Relaxed structures from a DFT study of Al(CH3CH(CH2)CH3)Cl adsorbed on Al/Co-terminated CoAl(110)

They can include metastable forms and reference structures, such as a clean host or a free molecule. Learned potentials proposed many of the starting structures, and made any amorphous part.

A slab (Al33C4ClCo32H9), relaxed in rev-vdW-DF2 with the first 32 atoms held:
79
Lattice="9.8332 0 0 -3.2777 9.2708 0 0 0 25" pbc="T T F"
Al 0 0 6
Co 2.458 0 6
Al 4.917 0 6
Co 7.375 0 6
Co -0.819 2.318 6
Al 1.639 2.318 6
Co 4.097 2.318 6
Al 6.555 2.318 6
Al -1.639 4.635 6
Co 0.819 4.635 6
Al 3.278 4.635 6
Co 5.736 4.635 6
Co -2.458 6.953 6
Al 0 6.953 6
Co 2.458 6.953 6
Al 4.917 6.953 6
Co 0.819 1.159 8.007
Al 3.278 1.159 8.007
Co 5.736 1.159 8.007
Al 8.194 1.159 8.007
Al 0 3.477 8.007
Co 2.458 3.477 8.007
Al 4.917 3.477 8.007
Co 7.375 3.477 8.007
Co -0.819 5.794 8.007
Al 1.639 5.794 8.007
Co 4.097 5.794 8.007
Al 6.555 5.794 8.007
Al -1.639 8.112 8.007
Co 0.819 8.112 8.007
Al 3.278 8.112 8.007
Co 5.736 8.112 8.007
Al 4.918 0.001 10.046
Co 7.361 0.008 10.013
Al 1.638 2.316 10.011
Co 4.11 2.308 10.011
Al 6.549 2.308 10.042
Co 9.009 2.325 9.989
Al -1.632 4.645 10.017
Co 0.819 4.636 9.998
Al 3.276 4.639 10.015
Co 5.746 4.633 9.99
Al -0.003 6.949 10.018
Co -2.458 6.952 10
Co 2.451 6.957 9.991
Al 4.915 6.951 10.012
Al -3.273 9.269 10.015
Co -0.814 9.265 9.99
Co 0.835 1.157 11.934
Co 2.453 3.469 11.934
Co 4.091 5.807 11.935
Co 0.802 8.087 11.943
Co 5.731 8.102 11.936
Co 7.377 3.476 11.97
Co -0.817 5.797 11.957
Al 3.257 1.157 12.102
Co 5.736 1.156 12.08
Al 8.246 1.16 12.077
Al -0.008 3.463 12.129
Al 4.904 3.525 12.076
Al 1.645 5.78 12.138
Al 6.545 5.779 12.138
Al -1.654 8.112 12.136
Al 3.284 8.091 12.105
Al 7.085 3.041 14.172
Cl 5.726 1.2 14.472
H -0.998 5.621 14.55
H 0.212 3.353 15.03
C -1.08 5.768 15.645
H -1.984 6.372 15.828
C 7.421 3.634 16.032
H -0.204 6.36 15.956
C 0.119 3.596 16.105
H 6.522 4.224 16.303
H 1.033 4.14 16.392
C -1.138 4.426 16.375
H 7.367 2.717 16.647
H 0.1 2.643 16.655
H -1.161 4.643 17.461

A slab (Al33C4ClCo32H9), relaxed in rev-vdW-DF2 with the first 32 atoms held:
79
Lattice="9.8332 0 0 -3.2777 9.2708 0 0 0 25" pbc="T T F"
Al 0 0 6
Co 2.458 0 6
Al 4.917 0 6
Co 7.375 0 6
Co -0.819 2.318 6
Al 1.639 2.318 6
Co 4.097 2.318 6
Al 6.555 2.318 6
Al -1.639 4.635 6
Co 0.819 4.635 6
Al 3.278 4.635 6
Co 5.736 4.635 6
Co -2.458 6.953 6
Al 0 6.953 6
Co 2.458 6.953 6
Al 4.917 6.953 6
Co 0.819 1.159 8.007
Al 3.278 1.159 8.007
Co 5.736 1.159 8.007
Al 8.194 1.159 8.007
Al 0 3.477 8.007
Co 2.458 3.477 8.007
Al 4.917 3.477 8.007
Co 7.375 3.477 8.007
Co -0.819 5.794 8.007
Al 1.639 5.794 8.007
Co 4.097 5.794 8.007
Al 6.555 5.794 8.007
Al -1.639 8.112 8.007
Co 0.819 8.112 8.007
Al 3.278 8.112 8.007
Co 5.736 8.112 8.007
Al 0.001 0.003 10.012
Al 4.926 0.014 10.034
Co 7.364 0.01 10.012
Al 1.634 2.319 10.015
Co 4.11 2.311 10.013
Co 9.007 2.324 9.993
Al -1.635 4.639 10.025
Co 0.82 4.635 10
Al 3.281 4.637 10.013
Co 5.745 4.63 9.993
Al -0.01 6.939 10.008
Al 4.92 6.948 10.014
Co -2.458 6.953 10
Co 2.45 6.955 9.985
Co -0.815 9.264 9.985
Al 6.554 2.315 10.053
Co 0.804 1.162 11.935
Co 2.466 3.483 11.937
Co 4.109 5.778 11.935
Co 0.817 8.108 11.935
Co 5.744 8.119 11.935
Co 7.393 3.498 11.953
Co -0.812 5.799 11.966
Co 5.732 1.147 12.091
Al 3.227 1.152 12.077
Al 8.212 1.161 12.112
Al 0.017 3.479 12.142
Al 4.916 3.491 12.111
Al 1.656 5.806 12.129
Al 6.557 5.808 12.138
Al -1.628 8.13 12.13
Al 3.294 8.06 12.067
Al 1.124 8.461 14.135
H -0.49 6.119 14.429
Cl 5.638 1.053 14.541
H -1.908 8.05 15.199
C -0.47 6.424 15.51
H 7.179 6.478 15.564
C 0.716 7.377 15.735
C -1.795 7.128 15.795
H 1.648 6.805 15.914
H -1.184 4.448 16.101
H 0.59 4.596 16.055
C -0.341 5.126 16.31
H 0.559 8.002 16.63
H -1.859 7.415 16.858
H -0.327 5.333 17.392

A slab (Al33C4ClCo32H9), relaxed in rev-vdW-DF2 with the first 32 atoms held:
79
Lattice="9.8332 0 0 -3.2777 9.2708 0 0 0 25" pbc="T T F"
Al 0 0 6
Co 2.458 0 6
Al 4.917 0 6
Co 7.375 0 6
Co -0.819 2.318 6
Al 1.639 2.318 6
Co 4.097 2.318 6
Al 6.555 2.318 6
Al -1.639 4.635 6
Co 0.819 4.635 6
Al 3.278 4.635 6
Co 5.736 4.635 6
Co -2.458 6.953 6
Al 0 6.953 6
Co 2.458 6.953 6
Al 4.917 6.953 6
Co 0.819 1.159 8.007
Al 3.278 1.159 8.007
Co 5.736 1.159 8.007
Al 8.194 1.159 8.007
Al 0 3.477 8.007
Co 2.458 3.477 8.007
Al 4.917 3.477 8.007
Co 7.375 3.477 8.007
Co -0.819 5.794 8.007
Al 1.639 5.794 8.007
Co 4.097 5.794 8.007
Al 6.555 5.794 8.007
Al -1.639 8.112 8.007
Co 0.819 8.112 8.007
Al 3.278 8.112 8.007
Co 5.736 8.112 8.007
Al 0.001 0.001 10.046
Co 2.443 0.008 10.012
Co -0.807 2.308 10.011
Al 1.632 2.308 10.043
Co 4.092 2.325 9.991
Al 6.554 2.317 10.009
Al -1.641 4.64 10.014
Co 0.83 4.633 9.992
Al 3.284 4.645 10.017
Co 5.737 4.635 9.996
Al 4.914 6.949 10.015
Al 0 6.951 10.012
Co 2.458 6.952 9.999
Co 7.368 6.956 9.992
Al 1.643 9.268 10.015
Co 4.102 9.265 9.99
Co 5.753 1.158 11.933
Co 7.371 3.467 11.932
Co -0.822 5.806 11.935
Co 4.102 5.798 11.948
Co 0.815 8.098 11.937
Co 5.717 8.083 11.94
Co 2.459 3.471 11.975
Co 0.821 1.148 12.083
Al 3.331 1.154 12.07
Al 8.173 1.156 12.096
Al -0.012 3.523 12.076
Al 4.908 3.471 12.133
Al 6.56 5.777 12.145
Al -1.632 8.087 12.106
Al 3.263 8.107 12.145
Al 1.638 5.778 12.154
Al 2.16 2.953 14.161
Cl 0.705 1.19 14.464
H 5.233 2.855 14.915
H 3.754 0.916 15.632
C 5.189 3.258 15.944
H 5.298 4.352 15.88
H 2.817 4.627 15.945
C 2.661 3.533 15.987
H 6.065 2.855 16.476
C 3.885 2.853 16.632
H 1.765 3.363 16.612
C 3.745 1.329 16.658
H 2.806 1.013 17.135
H 4.581 0.862 17.2
H 3.942 3.201 17.682

A slab (Al33C4ClCo32H9), relaxed in rev-vdW-DF2 with the first 32 atoms held:
79
Lattice="9.8332 0 0 -3.2777 9.2708 0 0 0 25" pbc="T T F"
Al 0 0 6
Co 2.458 0 6
Al 4.917 0 6
Co 7.375 0 6
Co -0.819 2.318 6
Al 1.639 2.318 6
Co 4.097 2.318 6
Al 6.555 2.318 6
Al -1.639 4.635 6
Co 0.819 4.635 6
Al 3.278 4.635 6
Co 5.736 4.635 6
Co -2.458 6.953 6
Al 0 6.953 6
Co 2.458 6.953 6
Al 4.917 6.953 6
Co 0.819 1.159 8.007
Al 3.278 1.159 8.007
Co 5.736 1.159 8.007
Al 8.194 1.159 8.007
Al 0 3.477 8.007
Co 2.458 3.477 8.007
Al 4.917 3.477 8.007
Co 7.375 3.477 8.007
Co -0.819 5.794 8.007
Al 1.639 5.794 8.007
Co 4.097 5.794 8.007
Al 6.555 5.794 8.007
Al -1.639 8.112 8.007
Co 0.819 8.112 8.007
Al 3.278 8.112 8.007
Co 5.736 8.112 8.007
Al 0.01 0.014 10.009
Co 2.459 0 9.999
Al 4.914 0.005 10.014
Co -0.82 2.318 10
Al 1.636 2.314 10.024
Co 4.089 2.322 9.993
Al 6.553 2.316 10.013
Al -1.634 4.634 10.015
Co 0.826 4.629 9.993
Co 5.723 4.643 10.013
Al -0.001 6.95 10.012
Co 2.469 6.943 10.012
Al 4.907 6.939 10.035
Co 7.371 6.96 9.986
Co 4.106 9.27 9.986
Al 3.279 4.638 10.052
Co 5.726 1.175 11.935
Co 7.368 3.469 11.937
Co -0.804 5.79 11.934
Co 0.812 8.105 11.935
Co 5.738 8.115 11.938
Co 0.814 1.155 11.964
Co 2.441 3.454 11.951
Al 3.278 1.145 12.138
Al 8.18 1.146 12.133
Al -0.016 3.473 12.143
Al 4.918 3.461 12.11
Al 1.62 5.792 12.11
Co 4.1 5.804 12.091
Al 6.606 5.8 12.077
Al -1.649 8.095 12.13
Al 3.262 8.164 12.068
Al 5.43 7.745 14.137
H 0.546 0.787 14.499
Cl 4.181 5.887 14.534
H -1.39 8.027 15.151
H 2.71 0.272 15.584
C 0.528 0.43 15.561
C 5.859 8.791 15.757
C -1.454 8.924 15.793
H 8.227 0.126 15.938
H -0.438 2.272 16.221
H 1.342 2.336 16.246
C 0.47 1.687 16.432
H 5.984 8.145 16.643
H -1.393 8.581 16.839
H 0.462 1.422 17.501

A slab (Al33C4ClCo32H9), relaxed in rev-vdW-DF2 with the first 32 atoms held:
79
Lattice="9.8332 0 0 -3.2777 9.2708 0 0 0 25" pbc="T T F"
Al 0 0 6
Co 2.458 0 6
Al 4.917 0 6
Co 7.375 0 6
Co -0.819 2.318 6
Al 1.639 2.318 6
Co 4.097 2.318 6
Al 6.555 2.318 6
Al -1.639 4.635 6
Co 0.819 4.635 6
Al 3.278 4.635 6
Co 5.736 4.635 6
Co -2.458 6.953 6
Al 0 6.953 6
Co 2.458 6.953 6
Al 4.917 6.953 6
Co 0.819 1.159 8.007
Al 3.278 1.159 8.007
Co 5.736 1.159 8.007
Al 8.194 1.159 8.007
Al 0 3.477 8.007
Co 2.458 3.477 8.007
Al 4.917 3.477 8.007
Co 7.375 3.477 8.007
Co -0.819 5.794 8.007
Al 1.639 5.794 8.007
Co 4.097 5.794 8.007
Al 6.555 5.794 8.007
Al -1.639 8.112 8.007
Co 0.819 8.112 8.007
Al 3.278 8.112 8.007
Co 5.736 8.112 8.007
Al 4.918 0.001 10.046
Co 7.362 0.008 10.011
Al 1.638 2.316 10.012
Co 4.11 2.308 10.012
Al 6.549 2.308 10.042
Co 9.009 2.326 9.989
Al -1.632 4.645 10.017
Co 0.819 4.635 9.999
Al 3.275 4.639 10.015
Co 5.745 4.633 9.989
Al -0.002 6.949 10.018
Co -2.458 6.953 9.998
Co 2.452 6.957 9.99
Al 4.916 6.952 10.011
Al -3.273 9.27 10.015
Co -0.814 9.265 9.991
Co 0.835 1.156 11.935
Co 2.451 3.468 11.936
Co 4.092 5.808 11.934
Co 0.802 8.086 11.942
Co 5.731 8.103 11.934
Co 7.375 3.477 11.971
Co -0.816 5.797 11.955
Al 3.257 1.157 12.105
Co 5.734 1.157 12.08
Al 8.245 1.161 12.076
Al -0.009 3.461 12.136
Al 4.902 3.525 12.077
Al 1.646 5.78 12.135
Al 6.547 5.781 12.132
Al -1.653 8.111 12.14
Al 3.284 8.091 12.102
Al 7.066 3.052 14.172
Cl 5.77 1.165 14.47
H -0.78 5.456 14.57
H 6.559 6.003 15.041
C -0.61 5.393 15.662
H 0.205 4.67 15.828
C 7.516 3.543 16.037
H -0.261 6.384 15.992
C 6.813 5.975 16.117
H 8.314 2.829 16.322
C 7.942 4.979 16.387
H 7.098 6.998 16.408
H 6.634 3.251 16.637
H 5.896 5.706 16.663
H -1.68 5.009 17.474
